Relaxed structures from a DFT study of Pd on Co's site at the prismatic ⟨a⟩ edge dislocation in Co (P63/mmc)

They can include metastable forms and reference structures, such as a clean host or a free molecule. Learned potentials proposed many of the starting structures, and made any amorphous part.

The defect in the dipole's cell (Co647Pd, net moment 1071.6 μB), relaxed in RPBE with the first 418 atoms held:
648
Lattice="34.2018 0 0 1.196 26.1624 0 0 0 8.156" pbc="T T T"
Co 30.947 1.248 0.001
Co 15.282 1.448 0.001
Co 33.582 1.363 0.001
Co 2.027 1.491 0.001
Co 4.681 1.609 0.001
Co 12.645 1.569 0.001
Co 7.336 1.68 0.001
Co 10.004 1.654 0.001
Co 27.003 3.29 0.001
Co 29.584 3.343 0.001
Co 19.279 3.416 0.001
Co 32.184 3.433 0.001
Co 0.604 3.548 0.001
Co 16.681 3.523 0.001
Co 14.055 3.643 0.001
Co 3.256 3.677 0.001
Co 5.948 3.788 0.001
Co 8.689 3.794 0.001
Co 11.393 3.764 0.001
Co 20.625 5.539 0.001
Co 23.17 5.476 0.001
Co 25.712 5.454 0
Co 28.258 5.478 0
Co 30.814 5.542 0
Co 18.069 5.632 0.001
Co 33.387 5.639 0
Co 15.489 5.74 0.001
Co 1.791 5.756 0
Co 4.462 5.893 0
Co 12.86 5.859 0.001
Co 7.307 5.96 0.001
Co 10.089 5.976 0.001
Co 24.451 7.643 0
Co 26.961 7.641 0
Co 21.945 7.691 0.001
Co 29.471 7.686 0
Co 19.448 7.778 0.001
Co 31.973 7.774 0
Co 16.964 7.889 0.001
Co 34.456 7.896 0.001
Co 14.511 8.026 0.001
Co 2.693 8.055 0.001
Co 12.108 8.194 0.001
Co 5.075 8.252 0.001
Co 7.418 8.374 0.002
Co 9.756 8.363 0.001
Co 25.699 9.824 0
Co 28.177 9.848 0
Co 20.755 9.941 0.001
Co 23.222 9.857 0
Co 30.647 9.928 0
Co 33.101 10.05 0.001
Co 18.301 10.056 0.001
Co 1.332 10.203 0.001
Co 15.864 10.191 0.001
Co 13.442 10.341 0.001
Co 3.75 10.373 0.001
Co 6.172 10.517 0.001
Co 11.025 10.488 0.001
Co 8.597 10.565 0.001
Co 31.811 12.207 0.001
Co 17.148 12.363 0.001
Co 34.24 12.359 0.001
Co 2.466 12.515 0.001
Co 14.72 12.501 0.001
Co 4.905 12.645 0.001
Co 12.286 12.629 0.001
Co 7.365 12.718 0.001
Co 9.833 12.71 0.001
Co 32.974 14.515 0.001
Co 1.202 14.665 0.001
Co 3.648 14.791 0.001
Co 13.531 14.785 0.001
Co 6.114 14.875 0.001
Co 8.594 14.902 0.001
Co 11.071 14.87 0.001
Co 34.119 16.813 0.001
Co 2.369 16.935 0.001
Co 4.845 17.024 0.001
Co 12.322 17.026 0.001
Co 7.337 17.072 0.001
Co 9.833 17.072 0.001
Co 1.031 19.062 0.001
Co 3.535 19.158 0.001
Co 6.054 19.223 0.001
Co 8.577 19.248 0.001
Co 11.097 19.229 0.001
Co 13.61 19.169 0.001
Co 2.163 21.256 0.001
Co 4.732 21.344 0.001
Co 7.291 21.399 0.001
Co 9.845 21.406 0.001
Co 12.396 21.365 0.001
Co 34.966 23.315 0.001
Co 3.377 23.429 0.001
Co 5.975 23.517 0.001
Co 11.141 23.542 0.001
Co 13.726 23.47 0.001
Co 8.561 23.56 0.001
Co 33.546 25.354 0.001
Co 1.986 25.481 0.001
Co 15.089 25.548 0.001
Co 4.62 25.599 0.001
Co 12.473 25.646 0.001
Co 7.243 25.683 0.001
Co 9.857 25.705 0.001
Co 32.291 0.679 2.04
Co 0.731 0.806 2.04
Co 3.376 0.924 2.04
Co 13.939 0.867 2.04
Co 6.025 1.021 2.04
Co 8.662 1.047 2.04
Co 11.309 0.97 2.04
Co 28.304 2.644 2.04
Co 30.901 2.732 2.04
Co 17.96 2.802 2.04
Co 33.513 2.845 2.04
Co 15.352 2.922 2.04
Co 1.942 2.969 2.04
Co 12.724 3.042 2.04
Co 4.597 3.087 2.04
Co 10.064 3.137 2.04
Co 7.308 3.195 2.04
Co 21.884 4.802 2.04
Co 24.435 4.759 2.039
Co 26.988 4.764 2.04
Co 29.547 4.817 2.04
Co 19.329 4.884 2.04
Co 32.116 4.905 2.04
Co 0.498 5.011 2.04
Co 16.766 4.986 2.04
Co 3.113 5.12 2.04
Co 14.178 5.092 2.04
Co 5.794 5.2 2.04
Co 8.76 5.176 2.04
Co 11.54 5.184 2.04
Co 23.183 6.936 2.039
Co 25.704 6.915 2.039
Co 28.227 6.94 2.039
Co 20.671 6.998 2.04
Co 30.746 7.003 2.039
Co 18.172 7.089 2.04
Co 33.251 7.098 2.04
Co 1.523 7.213 2.04
Co 15.695 7.195 2.04
Co 3.937 7.349 2.04
Co 13.263 7.314 2.04
Co 10.896 7.438 2.04
Co 6.281 7.463 2.041
Co 8.582 7.479 2.041
Co 21.96 9.141 2.04
Co 24.448 9.093 2.039
Co 26.944 9.091 2.039
Co 29.437 9.137 2.039
Co 19.489 9.227 2.04
Co 31.914 9.225 2.04
Co 17.037 9.339 2.04
Co 34.367 9.346 2.04
Co 2.593 9.495 2.04
Co 14.605 9.47 2.04
Co 12.192 9.616 2.04
Co 5.001 9.655 2.04
Co 9.791 9.741 2.04
Co 7.399 9.761 2.041
Co 30.635 11.369 2.039
Co 18.31 11.501 2.04
Co 33.081 11.494 2.04
Co 1.31 11.644 2.04
Co 15.879 11.634 2.04
Co 3.734 11.798 2.04
Co 13.454 11.774 2.04
Co 6.161 11.919 2.04
Co 11.028 11.897 2.04
Co 8.596 11.958 2.04
Co 34.246 13.8 2.04
Co 14.705 13.942 2.04
Co 2.472 13.952 2.04
Co 4.911 14.076 2.04
Co 7.362 14.142 2.04
Co 9.819 14.136 2.04
Co 12.267 14.062 2.04
Co 1.183 16.109 2.04
Co 3.635 16.233 2.04
Co 13.528 16.227 2.04
Co 6.105 16.314 2.04
Co 8.584 16.34 2.04
Co 11.061 16.309 2.04
Co 2.308 18.386 2.04
Co 4.811 18.475 2.04
Co 7.321 18.523 2.04
Co 9.83 18.522 2.04
Co 12.336 18.475 2.04
Co 35.093 20.521 2.04
Co 3.465 20.619 2.04
Co 13.654 20.628 2.04
Co 6.022 20.685 2.04
Co 8.568 20.71 2.04
Co 11.11 20.689 2.04
Co 2.094 22.727 2.04
Co 4.695 22.818 2.04
Co 12.416 22.836 2.04
Co 7.276 22.873 2.04
Co 9.846 22.879 2.04
Co 34.897 24.797 2.04
Co 3.33 24.912 2.04
Co 5.953 25.005 2.04
Co 8.555 25.049 2.04
Co 11.148 25.03 2.04
Co 13.756 24.95 2.04
Co 30.947 1.248 4.079
Co 15.282 1.448 4.079
Co 33.582 1.363 4.079
Co 2.027 1.491 4.079
Co 4.681 1.609 4.079
Co 12.645 1.569 4.079
Co 7.336 1.68 4.079
Co 10.004 1.654 4.079
Co 27.003 3.29 4.079
Co 29.584 3.343 4.079
Co 19.279 3.416 4.079
Co 32.184 3.433 4.079
Co 0.604 3.548 4.078
Co 16.681 3.523 4.079
Co 14.055 3.643 4.079
Co 3.256 3.677 4.079
Co 5.948 3.788 4.079
Co 8.689 3.794 4.079
Co 11.393 3.764 4.079
Co 20.625 5.539 4.079
Co 23.17 5.476 4.079
Co 25.712 5.454 4.078
Co 28.258 5.478 4.078
Co 30.814 5.542 4.078
Co 18.069 5.632 4.079
Co 33.387 5.639 4.078
Co 15.489 5.74 4.079
Co 1.791 5.756 4.078
Co 4.462 5.893 4.078
Co 12.86 5.859 4.079
Co 7.307 5.96 4.079
Co 10.089 5.976 4.079
Co 24.451 7.643 4.078
Co 26.961 7.641 4.078
Co 21.945 7.691 4.079
Co 29.471 7.686 4.078
Co 19.448 7.778 4.079
Co 31.973 7.774 4.078
Co 16.964 7.889 4.079
Co 34.456 7.897 4.079
Co 14.511 8.026 4.079
Co 2.693 8.055 4.079
Co 12.108 8.194 4.079
Co 5.075 8.252 4.079
Co 7.418 8.374 4.08
Co 9.756 8.363 4.079
Co 25.699 9.824 4.078
Co 28.177 9.848 4.078
Co 20.755 9.941 4.079
Co 23.222 9.857 4.078
Co 30.647 9.928 4.078
Co 33.101 10.05 4.079
Co 18.301 10.056 4.079
Co 1.332 10.203 4.079
Co 15.864 10.191 4.079
Co 13.442 10.341 4.079
Co 3.75 10.373 4.079
Co 6.172 10.517 4.079
Co 11.025 10.488 4.079
Co 8.597 10.565 4.079
Co 31.811 12.207 4.079
Co 17.148 12.363 4.079
Co 34.24 12.359 4.079
Co 2.466 12.515 4.079
Co 14.72 12.501 4.079
Co 4.905 12.645 4.079
Co 12.286 12.629 4.079
Co 7.365 12.718 4.079
Co 9.833 12.71 4.079
Co 32.974 14.515 4.079
Co 1.202 14.665 4.079
Co 3.648 14.791 4.079
Co 13.531 14.785 4.079
Co 6.114 14.875 4.079
Co 8.594 14.902 4.079
Co 11.071 14.87 4.079
Co 34.119 16.813 4.079
Co 2.369 16.935 4.079
Co 4.845 17.024 4.079
Co 12.322 17.026 4.079
Co 7.337 17.072 4.079
Co 9.833 17.072 4.079
Co 1.031 19.062 4.079
Co 3.535 19.158 4.079
Co 6.054 19.223 4.079
Co 8.577 19.248 4.079
Co 11.097 19.229 4.079
Co 13.61 19.169 4.079
Co 2.163 21.256 4.079
Co 4.732 21.344 4.079
Co 7.291 21.399 4.079
Co 9.845 21.406 4.079
Co 12.396 21.365 4.079
Co 34.966 23.315 4.079
Co 3.377 23.429 4.079
Co 5.975 23.517 4.079
Co 11.141 23.542 4.079
Co 13.726 23.47 4.079
Co 8.561 23.56 4.079
Co 33.546 25.354 4.079
Co 1.986 25.481 4.079
Co 15.089 25.548 4.079
Co 4.62 25.599 4.079
Co 12.473 25.646 4.079
Co 7.243 25.683 4.079
Co 9.857 25.705 4.079
Co 32.291 0.679 6.118
Co 0.731 0.806 6.118
Co 3.376 0.924 6.118
Co 13.939 0.867 6.118
Co 6.025 1.021 6.118
Co 8.662 1.047 6.118
Co 11.309 0.97 6.118
Co 28.304 2.644 6.118
Co 30.901 2.732 6.118
Co 17.96 2.802 6.118
Co 33.513 2.845 6.118
Co 15.352 2.922 6.118
Co 1.942 2.969 6.118
Co 12.724 3.042 6.118
Co 4.597 3.087 6.118
Co 10.064 3.137 6.118
Co 7.308 3.195 6.118
Co 21.884 4.802 6.118
Co 24.435 4.759 6.117
Co 26.988 4.764 6.118
Co 29.547 4.817 6.118
Co 19.329 4.884 6.118
Co 32.116 4.905 6.118
Co 0.498 5.011 6.118
Co 16.766 4.986 6.118
Co 3.113 5.12 6.118
Co 14.178 5.092 6.118
Co 5.794 5.2 6.118
Co 8.76 5.176 6.118
Co 11.54 5.184 6.118
Co 23.183 6.936 6.117
Co 25.704 6.915 6.117
Co 28.227 6.94 6.117
Co 20.671 6.998 6.118
Co 30.746 7.003 6.117
Co 18.172 7.089 6.118
Co 33.251 7.098 6.118
Co 1.523 7.213 6.118
Co 15.695 7.195 6.118
Co 3.937 7.349 6.118
Co 13.263 7.314 6.118
Co 10.896 7.438 6.118
Co 6.281 7.463 6.119
Co 8.582 7.479 6.119
Co 21.96 9.141 6.118
Co 24.448 9.093 6.117
Co 26.944 9.091 6.117
Co 29.437 9.137 6.117
Co 19.489 9.227 6.118
Co 31.914 9.225 6.118
Co 17.037 9.339 6.118
Co 34.367 9.346 6.118
Co 2.593 9.495 6.118
Co 14.605 9.47 6.118
Co 12.192 9.616 6.118
Co 5.001 9.655 6.118
Co 9.791 9.741 6.118
Co 7.399 9.761 6.119
Co 30.635 11.369 6.117
Co 18.31 11.501 6.118
Co 33.081 11.494 6.118
Co 1.31 11.644 6.118
Co 15.879 11.634 6.118
Co 3.734 11.798 6.118
Co 13.454 11.774 6.118
Co 6.161 11.919 6.118
Co 11.028 11.897 6.118
Co 8.596 11.958 6.118
Co 34.246 13.8 6.118
Co 14.705 13.942 6.118
Co 2.472 13.952 6.118
Co 4.911 14.076 6.118
Co 7.362 14.142 6.118
Co 9.819 14.136 6.118
Co 12.267 14.062 6.118
Co 1.183 16.109 6.118
Co 3.635 16.233 6.118
Co 13.528 16.227 6.118
Co 6.105 16.314 6.118
Co 8.584 16.34 6.118
Co 11.061 16.309 6.118
Co 2.308 18.386 6.118
Co 4.811 18.475 6.118
Co 7.321 18.523 6.118
Co 9.83 18.522 6.118
Co 12.336 18.475 6.118
Co 35.093 20.521 6.118
Co 3.465 20.619 6.118
Co 13.654 20.628 6.118
Co 6.022 20.685 6.118
Co 8.568 20.71 6.118
Co 11.11 20.689 6.118
Co 2.094 22.727 6.118
Co 4.695 22.818 6.118
Co 12.416 22.836 6.118
Co 7.276 22.873 6.118
Co 9.846 22.879 6.118
Co 34.897 24.797 6.118
Co 3.33 24.912 6.118
Co 5.953 25.005 6.118
Co 8.555 25.049 6.118
Co 11.148 25.03 6.118
Co 13.756 24.95 6.118
Co 23.134 1.122 0.001
Co 25.722 1.113 0.001
Co 20.538 1.199 0.001
Co 28.34 1.173 0.002
Co 17.913 1.323 0.002
Co 21.863 3.325 0.001
Co 24.43 3.283 0.001
Co 24.465 12.023 0
Co 26.923 12.02 0
Co 22.014 12.095 0.001
Co 29.372 12.089 0
Co 19.577 12.221 0.001
Co 25.686 14.199 0.001
Co 23.249 14.252 0.002
Co 28.119 14.251 0
Co 20.823 14.382 0
Co 30.547 14.369 0
Co 18.4 14.53 0.001
Co 15.971 14.667 0.001
Co 24.476 16.395 0.004
Co 22.077 16.532 0
Co 29.272 16.52 0
Co 19.666 16.691 0.002
Co 31.685 16.667 0.001
Co 17.238 16.828 0.001
Co 14.79 16.941 0.001
Co 23.342 18.696 0.022
Co 25.646 18.673 0.011
Co 27.965 18.706 0.002
Co 30.327 18.817 0
Co 32.753 18.942 0.001
Co 18.569 18.973 0
Co 16.1 19.081 0.001
Co 22.675 20.966 0.03
Co 25.896 20.988 0.028
Co 28.566 20.97 0.001
Co 31.197 21.042 0.001
Co 20.081 21.07 -0.001
Co 33.79 21.147 0.001
Co 17.504 21.186 0.001
Co 14.947 21.287 0.001
Co 27.087 23.046 0.008
Co 21.546 23.12 0.008
Co 29.727 23.1 0.002
Co 18.92 23.249 0.002
Co 32.351 23.198 0.001
Co 16.316 23.37 0.001
Co 23.007 25.145 0.001
Co 25.625 25.095 0.002
Co 28.298 25.182 0
Co 20.346 25.296 0.001
Co 30.923 25.253 0.001
Co 17.712 25.427 0.001
Co 24.424 0.448 2.04
Co 21.818 0.494 2.04
Co 27.046 0.493 2.04
Co 19.196 0.614 2.04
Co 29.666 0.569 2.04
Co 16.569 0.745 2.04
Co 23.137 2.615 2.04
Co 25.715 2.603 2.04
Co 20.555 2.687 2.04
Co 23.211 11.293 2.039
Co 25.69 11.261 2.039
Co 28.17 11.289 2.039
Co 20.75 11.377 2.04
Co 24.446 13.448 2.039
Co 26.916 13.446 2.039
Co 21.988 13.528 2.039
Co 29.374 13.522 2.039
Co 31.813 13.649 2.04
Co 19.555 13.66 2.04
Co 17.13 13.803 2.04
Co 25.667 15.593 2.039
Co 23.238 15.662 2.039
Co 28.097 15.655 2.039
Co 20.82 15.813 2.04
Co 30.52 15.797 2.039
Co 18.404 15.972 2.04
Co 32.945 15.958 2.04
Co 15.974 16.111 2.04
Co 24.483 17.798 2.039
Co 26.825 17.781 2.039
Co 22.131 17.946 2.04
Co 29.176 17.93 2.04
Co 19.743 18.135 2.04
Co 31.572 18.107 2.04
Co 17.302 18.277 2.04
Co 34.023 18.261 2.04
Co 14.827 18.39 2.04
Co 24.303 20.238 2.039
Co 27.108 20.161 2.04
Co 21.397 20.288 2.04
Co 29.868 20.269 2.04
Co 18.778 20.424 2.04
Co 32.506 20.397 2.04
Co 16.204 20.537 2.04
Co 22.9 22.391 2.04
Co 25.68 22.375 2.04
Co 28.391 22.378 2.04
Co 20.216 22.519 2.04
Co 31.046 22.484 2.04
Co 17.594 22.646 2.04
Co 33.682 22.611 2.04
Co 14.998 22.754 2.04
Co 24.301 24.468 2.04
Co 26.983 24.506 2.04
Co 21.64 24.589 2.04
Co 29.623 24.565 2.04
Co 18.998 24.72 2.04
Co 32.26 24.671 2.04
Co 16.371 24.845 2.04
Co 22.675 20.966 4.05
Co 23.134 1.122 4.079
Co 25.722 1.113 4.079
Co 20.538 1.199 4.079
Co 28.34 1.173 4.078
Co 17.913 1.323 4.078
Co 21.863 3.325 4.079
Co 24.43 3.283 4.078
Co 24.465 12.023 4.078
Co 26.923 12.02 4.078
Co 22.014 12.095 4.078
Co 29.372 12.089 4.078
Co 19.577 12.221 4.079
Co 25.686 14.199 4.077
Co 23.249 14.252 4.077
Co 28.119 14.251 4.078
Co 20.823 14.382 4.079
Co 30.547 14.369 4.079
Co 18.4 14.53 4.079
Co 15.971 14.667 4.079
Co 24.476 16.395 4.075
Co 26.869 16.412 4.08
Co 22.077 16.532 4.079
Co 29.272 16.52 4.079
Co 19.666 16.691 4.078
Co 31.685 16.667 4.079
Co 17.238 16.828 4.079
Co 14.79 16.941 4.079
Co 23.342 18.696 4.057
Co 25.647 18.673 4.067
Co 27.965 18.706 4.077
Co 20.99 18.836 4.083
Co 30.327 18.817 4.08
Co 32.753 18.942 4.079
Co 18.569 18.973 4.08
Co 16.1 19.081 4.079
Co 25.896 20.988 4.051
Co 28.566 20.97 4.079
Co 31.197 21.042 4.079
Co 20.081 21.07 4.08
Co 33.79 21.147 4.079
Co 17.504 21.186 4.079
Co 14.947 21.287 4.079
Co 24.289 22.905 4.102
Co 27.087 23.046 4.072
Co 21.546 23.12 4.072
Co 29.727 23.1 4.078
Co 18.92 23.249 4.078
Co 32.351 23.198 4.079
Co 16.316 23.37 4.079
Co 23.007 25.145 4.079
Co 25.625 25.095 4.078
Co 28.298 25.182 4.079
Co 20.346 25.296 4.079
Co 30.923 25.253 4.079
Co 17.712 25.427 4.079
Co 21.818 0.498 6.118
Co 24.426 0.452 6.118
Co 27.051 0.501 6.118
Co 19.191 0.621 6.118
Co 29.668 0.571 6.118
Co 16.567 0.746 6.118
Co 23.137 2.616 6.118
Co 25.715 2.605 6.118
Co 20.556 2.689 6.118
Co 23.211 11.291 6.117
Co 25.691 11.26 6.117
Co 28.171 11.288 6.117
Co 20.749 11.377 6.118
Co 24.446 13.445 6.117
Co 26.918 13.442 6.117
Co 21.987 13.524 6.117
Co 29.374 13.522 6.117
Co 31.813 13.65 6.118
Co 19.554 13.66 6.118
Co 17.13 13.803 6.118
Co 25.67 15.583 6.117
Co 23.235 15.651 6.117
Co 28.097 15.656 6.117
Co 20.822 15.815 6.118
Co 30.52 15.798 6.117
Co 18.405 15.973 6.118
Co 32.945 15.958 6.118
Co 15.974 16.111 6.118
Co 24.489 17.738 6.117
Co 26.825 17.79 6.117
Co 29.176 17.932 6.118
Co 22.142 17.952 6.118
Co 19.745 18.134 6.118
Co 31.572 18.107 6.118
Co 17.303 18.277 6.118
Co 34.023 18.261 6.118
Co 14.828 18.39 6.118
Pd 24.27 20.248 6.118
Co 27.139 20.177 6.118
Co 21.397 20.309 6.118
Co 29.871 20.271 6.118
Co 18.776 20.425 6.118
Co 32.508 20.397 6.118
Co 16.204 20.537 6.118
Co 22.824 22.446 6.118
Co 25.763 22.406 6.118
Co 28.401 22.385 6.118
Co 20.203 22.526 6.118
Co 31.049 22.486 6.118
Co 17.591 22.647 6.118
Co 33.682 22.611 6.118
Co 14.997 22.754 6.118
Co 24.306 24.481 6.118
Co 26.99 24.518 6.118
Co 21.63 24.604 6.118
Co 29.626 24.568 6.118
Co 18.994 24.724 6.118
Co 32.261 24.672 6.118
Co 16.37 24.846 6.118
Co 24.29 22.905 8.133
Co 26.869 16.412 8.155
Co 20.99 18.836 8.153
